Relaxed point defects in Ir2SbAsS2 (R3)

Each is one defect in a periodic cell, named by the atoms that it adds and removes. Nearby atoms may have rearranged, and its site needn't be the most stable one. Unless it was free, the lattice is the bulk crystal's, which may come from another functional.

Sb in place of one Ir atom (As16Ir31S32Sb17, charge +4), loosely relaxed in r2SCAN+rVV10:
96
Lattice="-8.3826 -4.8397 6.8461 0 9.6794 6.8461 -8.3826 4.8397 -6.8461" pbc="T T T"
Ir -8.337 2.393 -3.368
Ir -10.524 6.007 -3.367
Ir -6.352 6.09 -3.367
S -8.411 4.824 -2.963
As -5.261 4.216 -2.151
As -10.493 2.375 -2.136
As -9.472 7.893 -2.119
S -7.177 1.695 -1.383
S -11.674 5.368 -1.356
S -6.288 7.439 -1.353
Sb -8.389 4.87 -0.528
Ir -12.485 0.088 -0.008
Ir -4.085 0.09 -0.016
Ir -14.644 3.5 -0.012
Ir -6.272 3.494 -0.018
Ir -10.622 3.682 -0.02
Ir -2.241 3.662 -0.02
Ir -8.293 7.365 -0.01
Ir -10.439 10.755 -0.008
Ir -6.413 10.917 -0.008
S -12.6 2.425 0.559
S -4.19 2.402 0.574
S -8.382 9.677 0.574
Sb -9.242 1.92 1.085
Sb -14.684 -0.072 1.287
Sb -6.254 -0.078 1.296
Sb -1.016 1.833 1.283
Sb -13.693 5.489 1.285
Sb -5.313 5.463 1.312
Sb -10.478 7.223 1.29
Sb -5.194 9.103 1.302
Sb -9.49 12.723 1.286
S -11.556 -0.723 2.056
S -3.116 -0.617 2.143
S -15.777 3.005 2.133
S -10.494 4.888 2.139
S -2.108 4.859 2.147
S -7.309 6.666 2.136
S -11.537 10.254 2.14
S -6.318 12.107 2.132
S -7.33 3.01 2.16
As -12.792 2.529 2.896
As -4.185 2.417 2.968
As -8.378 9.671 2.963
Ir -8.366 4.874 3.404
Ir -4.203 12.071 3.394
Ir -8.313 -2.452 3.496
Sb -10.55 1.254 3.516
Ir -6.293 1.254 3.486
Ir -12.543 4.848 3.475
Ir -4.134 4.819 3.482
Ir -14.709 8.42 3.491
Ir -6.322 8.418 3.486
Ir -10.489 8.527 3.484
Ir -2.107 8.52 3.498
S -8.241 -0.094 3.905
S -4.186 7.248 3.898
S -12.574 7.259 3.894
As -10.489 -2.481 4.721
As -5.185 -0.604 4.733
As -14.695 4.813 4.73
As -6.272 4.814 4.735
As -9.38 6.699 4.73
As -1.007 6.667 4.738
As -13.658 10.302 4.724
As -5.263 10.283 4.72
As -9.356 3.25 4.872
S -7.198 -3.134 5.492
S -6.264 2.591 5.493
S -3.001 4.144 5.494
S -11.398 4.159 5.501
S -15.864 7.774 5.501
S -7.462 7.772 5.492
S -10.473 9.843 5.49
S -2.086 9.838 5.497
S -11.781 0.472 5.64
Sb -12.57 7.244 6.332
Sb -4.18 7.252 6.339
Sb -8.383 0.002 6.362
Ir -12.561 2.406 6.672
Ir -4.19 2.419 6.679
Ir -8.359 9.646 6.666
Ir -10.43 5.922 6.835
Ir -6.408 6.081 6.846
Ir -8.276 2.526 6.88
S -8.367 4.848 7.461
Sb -9.45 7.862 8.141
Sb -10.479 2.358 8.166
Sb -5.186 4.264 8.151
S -7.314 1.811 9.005
S -11.537 5.402 8.988
S -6.287 7.265 8.984
As -8.379 4.824 9.837
Ir -8.393 -0.001 10.248
Ir -4.194 7.249 10.247
Ir -8.388 4.832 13.52

Sb in place of one Ir atom (As16Ir31S32Sb17, charge +1, atomic moments summing to 0.8 μB), loosely relaxed in r2SCAN+rVV10:
96
Lattice="-8.3826 -4.8397 6.8461 0 9.6794 6.8461 -8.3826 4.8397 -6.8461" pbc="T T T"
Ir -8.329 2.409 -3.368
Ir -10.516 6.002 -3.368
Ir -6.307 6.102 -3.366
S -8.384 4.836 -2.951
As -10.48 2.385 -2.135
As -5.207 4.252 -2.132
As -9.465 7.88 -2.133
S -7.195 1.72 -1.362
S -11.678 5.362 -1.359
S -6.279 7.43 -1.36
Sb -8.382 4.836 -0.507
Ir -12.489 0.093 -0.016
Ir -4.103 0.095 -0.011
Ir -14.631 3.499 -0.01
Ir -6.24 3.488 -0.037
Ir -10.622 3.656 -0.036
Ir -2.223 3.652 -0.013
Ir -8.288 7.365 -0.04
Ir -10.437 10.764 -0.014
Ir -6.416 10.915 -0.011
S -12.584 2.409 0.564
S -4.181 2.411 0.564
S -8.384 9.688 0.562
Sb -14.669 -0.058 1.294
Sb -6.284 -0.081 1.286
Sb -9.399 1.84 1.289
Sb -0.996 1.843 1.295
Sb -13.696 5.478 1.287
Sb -5.282 5.455 1.289
Sb -10.47 7.218 1.288
Sb -5.17 9.116 1.287
Sb -9.485 12.73 1.294
S -7.25 2.835 2.032
S -10.676 4.854 2.035
S -7.22 6.821 2.031
S -11.508 -0.612 2.131
S -3.116 -0.613 2.138
S -15.737 2.999 2.139
S -2.104 4.856 2.133
S -11.537 10.265 2.133
S -6.298 12.125 2.139
As -12.597 2.407 2.962
As -4.172 2.402 2.963
As -8.379 9.702 2.961
Ir -8.326 -2.44 3.494
Ir -10.543 1.145 3.48
Ir -6.279 1.223 3.477
Ir -12.562 4.822 3.473
Sb -8.381 4.836 3.461
Ir -4.109 4.811 3.481
Ir -14.714 8.427 3.494
Ir -6.305 8.467 3.475
Ir -2.11 8.526 3.495
Ir -10.497 8.553 3.481
S -8.375 -0.017 3.898
S -12.588 7.257 3.897
S -4.186 7.268 3.899
As -10.485 -2.46 4.725
As -5.19 -0.606 4.733
As -14.691 4.799 4.73
As -1.006 6.671 4.727
As -13.66 10.309 4.728
As -5.268 10.324 4.732
As -9.563 2.905 4.829
As -6.122 4.782 4.828
As -9.462 6.824 4.83
S -7.191 -3.123 5.498
S -11.694 0.504 5.494
S -6.274 2.568 5.497
S -11.401 4.146 5.495
S -2.977 4.135 5.493
S -15.87 7.781 5.5
S -7.471 7.794 5.496
S -10.478 9.871 5.492
S -2.087 9.853 5.499
Sb -8.382 -0.02 6.344
Sb -12.586 7.262 6.345
Sb -4.179 7.266 6.345
Ir -12.573 2.412 6.683
Ir -4.191 2.419 6.684
Ir -8.388 9.676 6.683
Ir -8.307 2.491 6.862
Ir -10.449 5.941 6.864
Ir -6.39 6.073 6.863
S -8.383 4.835 7.447
Sb -10.489 2.356 8.163
Sb -5.179 4.255 8.163
Sb -9.482 7.901 8.163
S -7.317 1.814 8.995
S -11.534 5.423 8.994
S -6.298 7.272 8.994
As -8.383 4.836 9.83
Ir -8.39 -0.004 10.249
Ir -12.573 7.264 10.247
Ir -4.189 7.251 10.247
Ir -8.383 4.836 13.533

Sb in place of one Ir atom (As16Ir31S32Sb17, charge +3, atomic moments summing to 0.8 μB), loosely relaxed in r2SCAN+rVV10:
96
Lattice="-8.3826 -4.8397 6.8461 0 9.6794 6.8461 -8.3826 4.8397 -6.8461" pbc="T T T"
Ir -8.331 2.398 -3.365
Ir -10.521 6.007 -3.364
Ir -6.341 6.086 -3.374
S -8.401 4.829 -2.96
As -10.49 2.378 -2.135
As -5.25 4.213 -2.146
As -9.47 7.895 -2.122
S -7.177 1.7 -1.376
S -11.672 5.37 -1.354
S -6.289 7.436 -1.356
Sb -8.383 4.862 -0.524
Ir -12.484 0.088 -0.009
Ir -4.095 0.081 -0.016
Ir -14.64 3.509 -0.011
Ir -6.265 3.496 -0.017
Ir -10.613 3.681 -0.022
Ir -2.239 3.652 -0.016
Ir -8.295 7.361 -0.014
Ir -10.44 10.756 -0.01
Ir -6.411 10.914 -0.012
S -12.592 2.426 0.562
S -4.194 2.399 0.575
S -8.383 9.677 0.573
Sb -9.263 1.904 1.107
Sb -14.685 -0.074 1.281
Sb -6.258 -0.076 1.296
Sb -1.014 1.829 1.287
Sb -13.689 5.492 1.285
Sb -5.312 5.465 1.306
Sb -10.478 7.222 1.289
Sb -5.194 9.1 1.3
Sb -9.487 12.721 1.293
S -11.557 -0.725 2.062
S -3.114 -0.615 2.14
S -15.772 2.999 2.131
S -10.495 4.887 2.138
S -2.112 4.856 2.144
S -7.312 6.663 2.136
S -11.536 10.254 2.142
S -6.314 12.107 2.132
S -7.336 3.007 2.153
As -12.783 2.535 2.902
As -4.185 2.418 2.967
As -8.377 9.677 2.964
Ir -8.371 4.874 3.405
Ir -4.201 12.066 3.391
Ir -8.313 -2.454 3.498
Sb -10.544 1.274 3.5
Ir -6.29 1.253 3.488
Ir -4.139 4.821 3.48
Ir -12.543 4.859 3.477
Ir -14.708 8.426 3.489
Ir -6.326 8.417 3.487
Ir -10.483 8.526 3.483
Ir -2.104 8.514 3.494
S -8.244 -0.09 3.91
S -12.573 7.268 3.893
S -4.187 7.251 3.898
As -10.488 -2.485 4.723
As -5.181 -0.6 4.733
As -14.697 4.812 4.725
As -6.276 4.813 4.734
As -9.383 6.695 4.735
As -1.005 6.662 4.735
As -13.659 10.308 4.728
As -5.266 10.286 4.724
As -9.366 3.242 4.868
S -7.194 -3.129 5.499
S -6.268 2.592 5.494
S -3.002 4.143 5.491
S -11.396 4.161 5.501
S -15.866 7.775 5.498
S -7.47 7.775 5.496
S -10.471 9.844 5.489
S -2.09 9.834 5.496
S -11.772 0.466 5.625
Sb -12.572 7.25 6.331
Sb -4.186 7.249 6.34
Sb -8.388 0.001 6.36
Ir -12.567 2.406 6.673
Ir -4.191 2.424 6.678
Ir -8.358 9.648 6.674
Ir -10.437 5.923 6.839
Ir -6.411 6.079 6.844
Ir -8.283 2.522 6.878
S -8.372 4.848 7.459
Sb -5.186 4.267 8.148
Sb -9.455 7.866 8.146
Sb -10.48 2.357 8.163
S -7.311 1.814 9
S -11.539 5.399 8.99
S -6.289 7.267 8.987
As -8.38 4.826 9.836
Ir -8.392 -0.002 10.239
Ir -4.192 7.252 10.247
Ir -8.391 4.83 13.522

Sb in place of one S atom (As16Ir32S31Sb17, charge +1, atomic moments summing to 1.5 μB), loosely relaxed in r2SCAN+rVV10:
96
Lattice="-8.3826 -4.8397 6.8461 0 9.6794 6.8461 -8.3826 4.8397 -6.8461" pbc="T T T"
Ir -8.323 2.402 -3.374
Ir -10.52 6.012 -3.361
Ir -6.296 6.107 -3.34
S -8.383 4.839 -2.947
As -10.504 2.517 -2.154
As -5.19 4.25 -2.11
As -9.464 7.894 -2.126
S -7.169 1.708 -1.346
S -11.684 5.376 -1.349
S -6.273 7.436 -1.349
Sb -8.367 4.836 -0.506
Ir -4.088 0.09 -0.019
Ir -14.638 3.506 -0.002
Ir -6.239 3.499 -0.012
Ir -10.598 3.697 0.008
Ir -2.223 3.665 -0.009
Ir -8.281 7.348 -0.029
Ir -10.443 10.755 -0.018
Ir -6.415 10.913 -0.012
Ir -12.57 0.105 0.063
S -12.587 2.424 0.6
S -4.187 2.415 0.576
S -8.378 9.674 0.561
Sb -10.475 7.147 1.213
Sb -9.352 1.856 1.301
Sb -1.006 1.853 1.298
Sb -13.683 5.47 1.302
Sb -5.287 5.467 1.298
Sb -5.186 9.107 1.298
Sb -9.495 12.716 1.293
Sb -14.752 -0.079 1.354
Sb -6.212 -0.062 1.367
S -3.115 -0.602 2.134
S -15.733 2.997 2.144
S -7.332 3.004 2.148
S -2.108 4.868 2.141
S -7.298 6.646 2.137
S -11.538 10.237 2.127
S -6.304 12.101 2.146
S -11.51 -0.605 2.153
S -10.488 4.853 2.156
As -8.379 9.656 2.941
As -12.569 2.425 2.977
As -4.186 2.424 2.976
Ir -4.222 -2.392 3.394
Ir -8.376 4.83 3.403
Ir -10.487 8.442 3.407
Ir -8.337 -2.442 3.495
Ir -10.518 1.171 3.482
Ir -6.291 1.272 3.511
Ir -12.523 4.825 3.49
Ir -4.135 4.823 3.486
Ir -14.71 8.431 3.489
Ir -6.321 8.424 3.483
Ir -2.106 8.523 3.489
S -8.386 -0.001 3.904
S -12.573 7.245 3.889
S -4.189 7.255 3.896
As -10.487 -2.457 4.728
As -5.205 -0.582 4.743
As -9.467 3.054 4.727
As -14.675 4.804 4.725
As -6.293 4.802 4.728
As -9.379 6.648 4.717
As -1.005 6.669 4.727
As -13.686 10.328 4.744
As -5.268 10.308 4.72
S -7.21 -3.113 5.502
S -11.672 0.528 5.497
S -6.289 2.601 5.503
S -11.384 4.144 5.496
S -3.006 4.137 5.494
S -15.873 7.779 5.494
S -7.456 7.776 5.499
Sb -10.476 9.827 5.497
S -2.09 9.851 5.494
Sb -8.384 0.003 6.343
Sb -4.189 7.253 6.338
Sb -12.584 7.264 6.351
Ir -12.573 2.42 6.687
Ir -4.211 2.415 6.676
Ir -8.276 9.657 6.728
Ir -8.301 2.517 6.835
Ir -10.44 5.933 6.833
Ir -6.412 6.075 6.836
S -8.382 4.84 7.423
Sb -10.477 2.367 8.146
Sb -5.193 4.265 8.148
Sb -9.473 7.885 8.152
S -7.31 1.817 8.987
S -11.539 5.422 8.987
S -6.311 7.268 8.994
As -8.382 4.838 9.819
Ir -8.384 0.002 10.247
Ir -12.572 7.26 10.251
Ir -8.401 4.833 13.532

Sb in place of one S atom (As16Ir32S31Sb17, charge -1), loosely relaxed in r2SCAN+rVV10:
96
Lattice="-8.3826 -4.8397 6.8461 0 9.6794 6.8461 -8.3826 4.8397 -6.8461" pbc="T T T"
Sb -8.38 4.84 -3.001
As -10.474 2.36 -2.124
As -5.181 4.267 -2.12
As -9.486 7.897 -2.121
S -7.192 1.716 -1.36
S -11.677 5.366 -1.361
S -6.272 7.433 -1.36
Sb -8.381 4.839 -0.377
Ir -12.485 0.083 -0.019
Ir -4.107 0.09 -0.015
Ir -14.631 3.508 -0.014
Ir -6.228 3.501 0.002
Ir -10.616 3.641 0.001
Ir -2.213 3.665 -0.016
Ir -8.3 7.372 -0.001
Ir -10.447 10.765 -0.016
Ir -6.407 10.914 -0.013
S -12.566 2.416 0.557
S -4.192 2.422 0.559
S -8.383 9.672 0.559
Sb -6.282 -0.051 1.295
Sb -14.65 -0.047 1.296
Sb -9.372 1.846 1.29
Sb -1.01 1.859 1.298
Sb -13.67 5.466 1.295
Sb -5.295 5.476 1.29
Sb -10.478 7.199 1.289
Sb -5.191 9.106 1.296
Sb -9.484 12.71 1.298
S -11.487 -0.6 2.136
S -3.118 -0.596 2.134
S -15.717 3 2.136
S -7.344 2.992 2.142
S -10.497 4.865 2.139
S -2.116 4.871 2.138
S -7.301 6.66 2.14
S -11.539 10.248 2.14
S -6.305 12.115 2.134
As -12.517 2.443 2.951
As -4.236 2.456 2.952
As -8.389 9.621 2.952
Ir -8.382 4.839 3.4
Ir -8.334 -2.441 3.487
Ir -10.488 1.184 3.48
Ir -2.212 1.224 3.462
Ir -14.594 1.306 3.463
Ir -6.312 1.271 3.479
Ir -12.505 4.834 3.477
Ir -4.161 4.843 3.48
Ir -14.71 8.439 3.487
Ir -6.325 8.416 3.477
Ir -10.492 8.492 3.482
Ir -2.098 8.519 3.49
Ir -8.333 11.989 3.462
S -8.38 -0.014 3.902
S -12.584 7.264 3.902
S -4.181 7.267 3.902
As -10.488 -2.458 4.727
As -5.194 -0.584 4.727
As -9.455 3.056 4.727
As -14.67 4.797 4.723
As -6.299 4.807 4.725
As -9.389 6.661 4.729
As -1.002 6.667 4.732
As -13.655 10.317 4.729
As -5.278 10.313 4.726
S -7.194 -3.118 5.5
S -11.659 0.533 5.494
S -6.279 2.592 5.489
S -11.381 4.141 5.489
S -3.016 4.151 5.492
S -15.864 7.784 5.501
S -7.484 7.782 5.491
S -10.471 9.831 5.493
S -2.087 9.849 5.501
Sb -8.377 0.001 6.34
Sb -12.571 7.252 6.34
Sb -4.191 7.26 6.34
Ir -12.57 2.424 6.689
Ir -4.197 2.417 6.687
Ir -8.38 9.672 6.688
Ir -8.29 2.514 6.833
Ir -10.439 5.919 6.834
Ir -6.412 6.08 6.834
S -8.379 4.837 7.424
Sb -10.469 2.367 8.142
Sb -5.189 4.268 8.143
Sb -9.483 7.884 8.143
S -7.3 1.813 8.986
S -11.54 5.413 8.989
S -6.301 7.288 8.987
As -8.381 4.84 9.817
Ir -8.382 -0.001 10.245
Ir -12.574 7.261 10.243
Ir -4.188 7.259 10.246
Ir -8.382 4.838 13.544

Sb in place of one S atom (As16Ir32S31Sb17, charge +2, atomic moments summing to 0.8 μB), loosely relaxed in r2SCAN+rVV10:
96
Lattice="-8.3826 -4.8397 6.8461 0 9.6794 6.8461 -8.3826 4.8397 -6.8461" pbc="T T T"
Ir -8.325 2.405 -3.37
Ir -10.523 6.013 -3.361
Ir -6.302 6.113 -3.337
S -8.387 4.844 -2.945
As -10.501 2.526 -2.154
As -5.19 4.254 -2.112
As -9.465 7.897 -2.123
S -11.691 5.378 -1.352
S -7.157 1.71 -1.35
S -6.281 7.436 -1.346
Sb -8.367 4.842 -0.504
Ir -4.097 0.093 -0.034
Ir -14.643 3.508 -0.002
Ir -6.24 3.501 -0.014
Ir -10.602 3.706 0.008
Ir -2.227 3.667 -0.014
Ir -8.278 7.356 -0.014
Ir -10.438 10.755 -0.013
Ir -6.418 10.916 -0.009
Ir -12.573 0.111 0.066
S -12.594 2.43 0.604
S -4.19 2.417 0.571
S -8.376 9.679 0.571
Sb -10.485 7.141 1.204
Sb -9.351 1.855 1.294
Sb -1.007 1.858 1.299
Sb -13.688 5.469 1.304
Sb -5.285 5.465 1.299
Sb -5.184 9.108 1.296
Sb -9.495 12.72 1.293
Sb -14.761 -0.075 1.36
Sb -6.209 -0.059 1.374
S -3.119 -0.599 2.133
S -15.735 3.001 2.144
S -7.332 3 2.14
S -2.109 4.869 2.14
S -7.292 6.643 2.142
S -11.529 10.23 2.131
S -6.307 12.105 2.146
S -11.511 -0.607 2.153
S -10.489 4.857 2.165
As -8.365 9.659 2.947
As -12.571 2.422 2.978
As -4.189 2.424 2.974
Ir -4.227 -2.387 3.391
Ir -8.376 4.824 3.399
Ir -10.462 8.434 3.416
Ir -8.333 -2.442 3.494
Ir -10.519 1.167 3.478
Ir -6.3 1.269 3.507
Ir -12.525 4.821 3.493
Ir -4.132 4.821 3.486
Ir -14.709 8.429 3.494
Ir -6.312 8.419 3.483
Ir -2.111 8.524 3.494
S -8.392 -0.002 3.904
S -12.565 7.241 3.889
S -4.186 7.25 3.894
As -10.487 -2.456 4.723
As -5.211 -0.583 4.743
As -9.466 3.05 4.725
As -14.679 4.806 4.731
As -6.29 4.794 4.726
As -9.366 6.636 4.725
As -1.006 6.669 4.727
As -13.694 10.332 4.739
As -5.265 10.307 4.706
S -7.212 -3.111 5.504
S -11.671 0.531 5.494
S -6.288 2.595 5.503
S -11.384 4.138 5.496
S -3.005 4.138 5.497
S -15.875 7.778 5.495
S -7.433 7.759 5.495
Sb -10.503 9.841 5.506
S -2.09 9.852 5.5
Sb -8.387 0.005 6.344
Sb -4.179 7.25 6.335
Sb -12.584 7.262 6.352
Ir -12.574 2.417 6.688
Ir -4.215 2.414 6.676
Ir -8.266 9.645 6.692
Ir -8.299 2.517 6.834
Ir -10.438 5.929 6.835
Ir -6.401 6.069 6.837
S -8.377 4.838 7.425
Sb -10.473 2.368 8.147
Sb -9.47 7.885 8.145
Sb -5.19 4.26 8.157
S -7.312 1.816 8.99
S -11.538 5.422 8.986
S -6.316 7.269 8.984
As -8.382 4.836 9.819
Ir -8.386 0.003 10.247
Ir -12.572 7.264 10.248
Ir -8.404 4.836 13.529

As in place of one Ir atom (As17Ir31S32Sb16, charge +2), loosely relaxed in r2SCAN+rVV10:
96
Lattice="-8.3826 -4.8397 6.8461 0 9.6794 6.8461 -8.3826 4.8397 -6.8461" pbc="T T T"
Ir -8.335 2.405 -3.373
Ir -10.517 6.01 -3.375
Ir -6.306 6.101 -3.368
S -8.387 4.834 -2.963
As -10.488 2.386 -2.136
As -5.204 4.246 -2.137
As -9.46 7.883 -2.134
S -7.199 1.718 -1.367
S -11.679 5.367 -1.367
S -6.275 7.429 -1.364
Sb -8.385 4.835 -0.522
Ir -12.49 0.09 -0.018
Ir -4.107 0.095 -0.017
Ir -14.63 3.501 -0.016
Ir -6.248 3.494 -0.034
Ir -10.617 3.66 -0.032
Ir -2.225 3.656 -0.015
Ir -8.284 7.354 -0.034
Ir -10.439 10.754 -0.013
Ir -6.414 10.912 -0.014
S -12.582 2.41 0.559
S -4.185 2.414 0.56
S -8.383 9.68 0.56
Sb -14.671 -0.056 1.29
Sb -6.284 -0.065 1.289
Sb -0.994 1.844 1.287
Sb -9.392 1.853 1.288
Sb -13.685 5.471 1.291
Sb -5.294 5.455 1.292
Sb -10.463 7.204 1.288
Sb -5.182 9.11 1.292
Sb -9.487 12.728 1.286
S -11.509 -0.605 2.133
S -3.114 -0.607 2.131
S -7.286 2.911 2.062
S -15.733 2.999 2.134
S -10.593 4.849 2.07
S -2.106 4.853 2.138
S -7.264 6.746 2.066
S -11.531 10.261 2.139
S -6.304 12.125 2.133
As -12.591 2.409 2.954
As -4.178 2.411 2.954
As -8.38 9.692 2.956
Ir -8.326 -2.441 3.489
Ir -10.535 1.16 3.473
Ir -6.298 1.265 3.48
Ir -12.523 4.818 3.477
Ir -4.123 4.815 3.476
Ir -14.714 8.425 3.491
Ir -6.327 8.431 3.48
Ir -10.488 8.535 3.477
Ir -2.106 8.526 3.492
As -8.381 4.836 3.596
S -8.375 -0.009 3.895
S -12.583 7.251 3.896
S -4.191 7.268 3.899
As -10.486 -2.458 4.723
As -5.194 -0.595 4.724
As -14.682 4.797 4.722
As -1.008 6.668 4.729
As -13.659 10.311 4.725
As -5.275 10.319 4.722
As -9.547 2.928 4.816
As -6.15 4.786 4.812
As -9.448 6.796 4.817
S -7.19 -3.121 5.494
S -11.696 0.508 5.492
S -6.271 2.581 5.505
S -11.394 4.136 5.504
S -2.983 4.13 5.491
S -15.869 7.779 5.496
S -7.481 7.792 5.505
S -10.476 9.868 5.491
S -2.089 9.855 5.494
Sb -8.382 -0.015 6.343
Sb -12.584 7.258 6.343
Sb -4.178 7.264 6.346
Ir -12.573 2.412 6.689
Ir -4.19 2.418 6.689
Ir -8.388 9.678 6.686
Ir -8.299 2.506 6.855
Ir -10.441 5.926 6.856
Ir -6.404 6.074 6.857
S -8.381 4.835 7.455
Sb -10.484 2.354 8.163
Sb -5.177 4.26 8.164
Sb -9.486 7.899 8.162
S -7.315 1.807 8.99
S -11.539 5.421 8.989
S -6.294 7.28 8.988
As -8.381 4.837 9.833
Ir -8.386 -0.003 10.246
Ir -12.575 7.259 10.238
Ir -4.191 7.257 10.24
Ir -8.384 4.835 13.526

As in place of one Ir atom (As17Ir31S32Sb16, charge +4, atomic moments summing to 1.6 μB), loosely relaxed in r2SCAN+rVV10:
96
Lattice="-8.3826 -4.8397 6.8461 0 9.6794 6.8461 -8.3826 4.8397 -6.8461" pbc="T T T"
Ir -8.319 2.406 -3.346
Ir -10.522 5.998 -3.345
Ir -6.305 6.11 -3.341
S -8.382 4.839 -2.93
As -10.484 2.381 -2.1
As -5.194 4.248 -2.098
As -9.464 7.892 -2.1
S -7.204 1.716 -1.34
S -11.675 5.375 -1.34
S -6.267 7.423 -1.334
Sb -8.383 4.839 -0.488
Ir -12.467 0.09 -0.04
Ir -4.071 0.088 -0.006
Ir -14.647 3.486 -0.006
Ir -6.256 3.499 -0.009
Ir -10.607 3.666 -0.007
Ir -2.224 3.668 -0.039
Ir -8.286 7.35 -0.008
Ir -10.449 10.75 -0.041
Ir -6.42 10.951 -0.004
S -12.568 2.425 0.581
S -4.2 2.42 0.582
S -8.377 9.67 0.581
Sb -6.294 -0.055 1.294
Sb -9.38 1.853 1.298
Sb -13.667 5.476 1.296
Sb -5.296 5.465 1.301
Sb -10.47 7.2 1.297
Sb -5.185 9.104 1.292
Sb -14.526 -0.072 1.377
Sb -1.051 1.975 1.379
Sb -9.569 12.613 1.379
S -11.473 -0.604 2.14
S -7.346 2.997 2.139
S -10.494 4.865 2.139
S -2.119 4.882 2.136
S -7.303 6.655 2.137
S -11.549 10.238 2.141
S -3.128 -0.603 2.153
S -15.721 3.008 2.152
S -6.292 12.112 2.157
As -12.562 2.424 2.977
As -4.2 2.427 2.977
As -8.379 9.665 2.976
Ir -8.382 4.839 3.392
Ir -8.326 -2.442 3.486
Ir -10.514 1.175 3.488
Ir -6.296 1.262 3.485
Ir -12.522 4.822 3.485
Ir -4.137 4.826 3.488
Ir -14.711 8.429 3.49
Ir -6.324 8.43 3.484
Ir -10.486 8.519 3.486
Ir -2.106 8.527 3.491
S -8.384 0.005 3.882
S -12.562 7.254 3.885
S -4.198 7.254 3.883
As -10.491 -2.435 4.705
As -5.177 -0.574 4.719
As -9.459 3.06 4.723
As -14.672 4.773 4.717
As -6.3 4.799 4.716
As -1.025 6.648 4.709
As -9.38 6.662 4.722
As -13.631 10.302 4.712
As -5.295 10.322 4.719
S -7.105 -2.984 5.415
S -15.794 7.642 5.415
S -2.242 9.852 5.417
S -11.672 0.534 5.494
S -6.279 2.591 5.489
S -11.381 4.139 5.489
S -3.012 4.134 5.491
S -7.481 7.781 5.489
S -10.457 9.844 5.49
Sb -8.382 0.02 6.324
Sb -12.549 7.248 6.326
Sb -4.206 7.246 6.326
Ir -12.576 2.417 6.684
Ir -4.189 2.416 6.684
Ir -8.383 9.68 6.682
Ir -8.287 2.52 6.83
Ir -10.431 5.912 6.83
Ir -6.418 6.073 6.83
S -8.379 4.835 7.41
Sb -10.474 2.374 8.127
Sb -5.194 4.258 8.128
Sb -9.476 7.882 8.124
S -7.307 1.81 8.971
S -11.535 5.417 8.97
S -6.301 7.282 8.968
As -8.38 4.836 9.795
Ir -8.388 -0.015 10.239
Ir -12.578 7.267 10.237
Ir -4.177 7.259 10.239
As -8.382 4.84 13.625

As in place of one Ir atom (As17Ir31S32Sb16, charge +1, atomic moments summing to 0.8 μB), loosely relaxed in r2SCAN+rVV10:
96
Lattice="-8.3826 -4.8397 6.8461 0 9.6794 6.8461 -8.3826 4.8397 -6.8461" pbc="T T T"
Ir -8.331 2.405 -3.37
Ir -10.516 6.005 -3.369
Ir -6.302 6.1 -3.367
S -8.383 4.835 -2.954
As -10.481 2.383 -2.133
As -5.203 4.251 -2.13
As -9.467 7.883 -2.133
S -7.195 1.718 -1.363
S -11.677 5.363 -1.36
S -6.278 7.431 -1.362
Sb -8.382 4.836 -0.509
Ir -12.486 0.093 -0.015
Ir -4.105 0.093 -0.014
Ir -14.631 3.5 -0.013
Ir -6.244 3.489 -0.034
Ir -10.617 3.657 -0.031
Ir -2.224 3.655 -0.013
Ir -8.289 7.361 -0.037
Ir -10.439 10.759 -0.014
Ir -6.414 10.914 -0.014
S -12.58 2.411 0.563
S -4.184 2.412 0.563
S -8.384 9.683 0.561
Sb -14.667 -0.058 1.292
Sb -6.284 -0.072 1.287
Sb -0.997 1.845 1.294
Sb -9.382 1.854 1.292
Sb -13.69 5.475 1.287
Sb -5.303 5.462 1.29
Sb -10.467 7.197 1.29
Sb -5.176 9.112 1.288
Sb -9.486 12.727 1.292
S -11.504 -0.604 2.135
S -3.116 -0.612 2.136
S -7.268 2.883 2.06
S -15.735 2.998 2.138
S -10.627 4.848 2.063
S -2.114 4.857 2.137
S -7.251 6.781 2.058
S -11.533 10.258 2.138
S -6.299 12.125 2.137
As -12.589 2.411 2.958
As -4.177 2.405 2.959
As -8.379 9.694 2.958
Ir -8.327 -2.44 3.491
Ir -10.529 1.161 3.478
Ir -6.286 1.237 3.477
Ir -12.55 4.821 3.471
Ir -4.133 4.814 3.476
Ir -14.713 8.428 3.492
Ir -10.49 8.532 3.478
Ir -6.312 8.453 3.474
Ir -2.109 8.525 3.492
As -8.381 4.835 3.56
S -8.374 -0.011 3.897
S -12.584 7.252 3.896
S -4.19 7.266 3.897
As -10.484 -2.458 4.725
As -5.191 -0.601 4.729
As -14.689 4.799 4.724
As -1.008 6.669 4.727
As -13.658 10.308 4.728
As -5.27 10.321 4.727
As -9.535 2.947 4.808
As -6.174 4.787 4.807
As -9.439 6.778 4.808
S -7.191 -3.123 5.497
S -11.69 0.511 5.492
S -6.278 2.576 5.496
S -11.395 4.146 5.494
S -2.988 4.135 5.49
S -15.871 7.781 5.498
S -7.475 7.79 5.495
S -10.473 9.863 5.49
S -2.088 9.853 5.497
Sb -8.382 -0.015 6.343
Sb -12.583 7.261 6.342
Sb -4.181 7.263 6.343
Ir -12.573 2.413 6.683
Ir -4.193 2.42 6.684
Ir -8.388 9.675 6.684
Ir -8.304 2.5 6.854
Ir -10.444 5.934 6.856
Ir -6.4 6.074 6.857
S -8.382 4.835 7.448
Sb -10.488 2.356 8.159
Sb -5.179 4.258 8.16
Sb -9.483 7.899 8.16
S -7.316 1.812 8.991
S -11.536 5.423 8.991
S -6.296 7.276 8.991
As -8.382 4.837 9.83
Ir -8.392 -0.003 10.245
Ir -12.572 7.264 10.246
Ir -4.188 7.251 10.247
Ir -8.384 4.836 13.533
